Relaxed structures from a DFT study of one HF molecule on free-standing monolayer 1H-MoS2 with one Mo vacancy

They can include metastable forms, forms that only their symmetry keeps from distorting, and reference structures, such as a clean host or a free molecule. Many lattices were held, and may come from another functional. Learned potentials proposed many of the starting structures, and made any amorphous part.

A sheet (1 F, 1 H, 26 Mo and 54 S atoms), relaxed in r2SCAN+rVV10:
82
Lattice="14.2902 8.2505 0 -14.2902 8.2505 0 0 0 17" pbc="T T F"
S 0.004 1.911 3.651
S -4.748 4.566 3.667
S -1.587 4.611 3.673
S 1.594 4.611 3.674
S 4.755 4.568 3.669
S -9.494 7.314 3.676
S -6.337 7.318 3.669
S -3.168 7.342 3.667
S 3.176 7.342 3.668
S 6.345 7.318 3.669
S 9.5 7.314 3.676
S 0.003 7.35 3.663
S -11.148 10.057 3.678
S -7.95 10.073 3.669
S -4.774 10.075 3.668
S -1.581 10.095 3.667
S 1.587 10.094 3.668
S 4.781 10.074 3.669
S 7.958 10.073 3.669
S 11.155 10.056 3.677
S -6.367 12.818 3.666
S -3.198 12.811 3.676
S 3.205 12.81 3.676
S 6.374 12.817 3.665
S 0.002 12.874 3.68
S -1.652 15.542 3.659
S 1.656 15.541 3.661
Mo -1.541 2.763 5.225
Mo 1.548 2.764 5.225
Mo -6.336 5.482 5.229
Mo -3.178 5.511 5.228
Mo 0.003 5.526 5.227
Mo 3.185 5.511 5.229
Mo 6.343 5.483 5.23
Mo -11.116 8.198 5.23
Mo -7.918 8.241 5.23
Mo -4.759 8.245 5.229
Mo 4.767 8.245 5.23
Mo 7.925 8.241 5.23
Mo 11.123 8.198 5.227
Mo -1.579 8.261 5.228
Mo 1.586 8.261 5.228
Mo -9.545 10.983 5.229
Mo -6.363 10.991 5.23
Mo -3.184 10.981 5.229
Mo 0.003 11.021 5.229
Mo 3.19 10.981 5.229
Mo 6.371 10.991 5.23
Mo 9.553 10.982 5.228
Mo -4.787 13.73 5.23
Mo 4.795 13.729 5.229
Mo -1.623 13.774 5.231
Mo 1.629 13.774 5.23
S 0.003 1.9 6.791
S -4.747 4.566 6.79
S -1.587 4.608 6.78
S 1.593 4.609 6.781
S 4.755 4.567 6.791
S -9.494 7.314 6.783
S -6.336 7.318 6.789
S -3.168 7.341 6.789
S 0.003 7.349 6.792
S 3.175 7.342 6.79
S 6.345 7.318 6.791
S 9.503 7.315 6.783
S -11.149 10.058 6.778
S -7.951 10.074 6.791
S -4.773 10.074 6.79
S -1.581 10.094 6.789
S 1.587 10.094 6.79
S 4.781 10.074 6.79
S 7.959 10.073 6.79
S 11.157 10.056 6.776
S -6.367 12.818 6.795
S -3.199 12.81 6.783
S 3.206 12.81 6.782
S 6.374 12.817 6.794
S 0.003 12.872 6.779
S -1.654 15.537 6.801
S 1.661 15.539 6.802
F 0.883 1.341 12.648
H 1.101 0.772 13.349

A sheet (1 F, 1 H, 26 Mo and 54 S atoms), relaxed in r2SCAN+rVV10:
82
Lattice="14.2902 8.2505 0 -14.2902 8.2505 0 0 0 17" pbc="T T F"
S 1.69 15.45 5.53
S -1.682 15.451 5.531
S -4.742 4.492 5.594
S -1.579 4.516 5.623
S 1.589 4.517 5.623
S 4.752 4.493 5.595
S -9.495 7.249 5.588
S -6.334 7.245 5.584
S 6.345 7.245 5.585
S 9.504 7.249 5.589
S -3.165 7.261 5.588
S 0.005 7.264 5.589
S 3.175 7.262 5.588
S -11.161 9.991 5.624
S -7.955 10.005 5.587
S -4.776 9.999 5.58
S -1.584 10.013 5.574
S 1.593 10.013 5.574
S 4.785 9.999 5.58
S 7.965 10.004 5.588
S 11.172 9.99 5.625
S -6.372 12.746 5.578
S -3.215 12.727 5.572
S 3.225 12.727 5.57
S 6.381 12.746 5.577
S 0.004 12.789 5.551
S 0.006 1.732 5.722
Mo -6.335 5.411 7.147
Mo 6.344 5.411 7.148
Mo -7.915 8.171 7.143
Mo -4.758 8.173 7.145
Mo -1.578 8.188 7.146
Mo 1.587 8.188 7.146
Mo 4.767 8.173 7.145
Mo 7.925 8.171 7.144
Mo -6.362 10.92 7.144
Mo -3.182 10.909 7.136
Mo 3.192 10.909 7.136
Mo 6.372 10.92 7.144
Mo 0.005 10.95 7.122
Mo -4.788 13.658 7.136
Mo -1.625 13.703 7.092
Mo 1.634 13.703 7.09
Mo 4.797 13.658 7.135
Mo -1.547 2.697 7.207
Mo 1.557 2.697 7.205
Mo -3.176 5.438 7.158
Mo 3.186 5.439 7.159
Mo 0.005 5.453 7.171
Mo -11.112 8.126 7.157
Mo 11.121 8.126 7.157
Mo -9.543 10.911 7.16
Mo 9.553 10.911 7.16
S 0.005 12.818 8.647
S -4.753 4.5 8.716
S 4.762 4.499 8.717
S -1.594 4.561 8.731
S 1.603 4.56 8.731
S -9.488 7.238 8.696
S -6.336 7.248 8.706
S 6.346 7.248 8.707
S 9.498 7.238 8.697
S -3.167 7.277 8.71
S 0.005 7.289 8.719
S 3.177 7.278 8.711
S -11.133 9.983 8.726
S -7.942 10 8.709
S -4.768 10.006 8.702
S -1.574 10.031 8.695
S 1.584 10.032 8.695
S 4.777 10.006 8.702
S 7.951 10 8.71
S 11.142 9.983 8.726
S -6.36 12.746 8.708
S -3.182 12.749 8.678
S 6.37 12.747 8.707
S 3.191 12.751 8.677
S -1.626 15.488 8.67
S 1.635 15.49 8.669
S 0.005 1.894 8.831
H -0.011 2.928 10.675
F -0.047 3.448 11.47

A sheet (1 F, 1 H, 26 Mo and 54 S atoms), relaxed in r2SCAN+rVV10:
82
Lattice="14.2902 8.2505 0 -14.2902 8.2505 0 0 0 17" pbc="T T F"
S -0.057 1.99 5.54
S 12.546 7.32 5.535
S 3.079 1.842 5.635
S -3.204 1.862 5.557
S -7.99 4.625 5.596
S -4.814 4.627 5.581
S 4.694 4.61 5.596
S 7.86 4.612 5.586
S -1.648 4.682 5.579
S 1.538 4.655 5.598
S -9.577 7.371 5.632
S -6.406 7.372 5.596
S -3.23 7.398 5.589
S -0.053 7.405 5.586
S 3.115 7.394 5.593
S 6.279 7.367 5.587
S 9.421 7.355 5.577
S -8.017 10.121 5.603
S -4.835 10.125 5.593
S -1.635 10.148 5.596
S 1.527 10.15 5.602
S 4.714 10.132 5.595
S 7.887 10.125 5.58
S -3.253 12.858 5.595
S -0.044 12.931 5.631
S 3.13 12.878 5.63
S -12.779 7.391 5.73
Mo -4.797 2.782 7.127
Mo -1.599 2.816 7.098
Mo 9.442 5.528 7.142
Mo -3.238 5.562 7.144
Mo -0.056 5.578 7.144
Mo 11.062 8.245 7.097
Mo 7.865 8.293 7.142
Mo 1.489 2.817 7.167
Mo 4.686 2.783 7.169
Mo -9.558 5.53 7.179
Mo -6.398 5.533 7.152
Mo 6.284 5.533 7.152
Mo 3.126 5.562 7.152
Mo -11.168 8.252 7.215
Mo -7.979 8.292 7.167
Mo -4.82 8.295 7.153
Mo -1.639 8.31 7.152
Mo 1.527 8.311 7.156
Mo 4.707 8.297 7.152
Mo -6.424 11.041 7.156
Mo -3.243 11.03 7.152
Mo 3.129 11.033 7.165
Mo 6.31 11.043 7.152
Mo -0.056 11.07 7.167
Mo -1.685 13.821 7.162
Mo 1.57 13.815 7.213
S -3.181 1.848 8.654
S -0.052 1.924 8.678
S 3.087 1.871 8.735
S -7.967 4.612 8.725
S -4.803 4.608 8.702
S -1.645 4.641 8.685
S 4.697 4.625 8.719
S 7.867 4.622 8.715
S 1.532 4.668 8.705
S -9.531 7.36 8.74
S -6.391 7.365 8.718
S -3.228 7.387 8.71
S -0.058 7.396 8.716
S 3.118 7.392 8.714
S 6.29 7.372 8.709
S 9.459 7.373 8.684
S 12.609 7.353 8.674
S -8.004 10.126 8.726
S -4.832 10.125 8.714
S -1.646 10.139 8.717
S 1.529 10.138 8.724
S 4.727 10.122 8.717
S 7.908 10.124 8.701
S 3.16 12.842 8.738
S -3.265 12.86 8.703
S -0.067 12.911 8.732
S -12.641 7.31 8.84
H 2.54 15.02 10.684
F 2.996 14.724 11.465
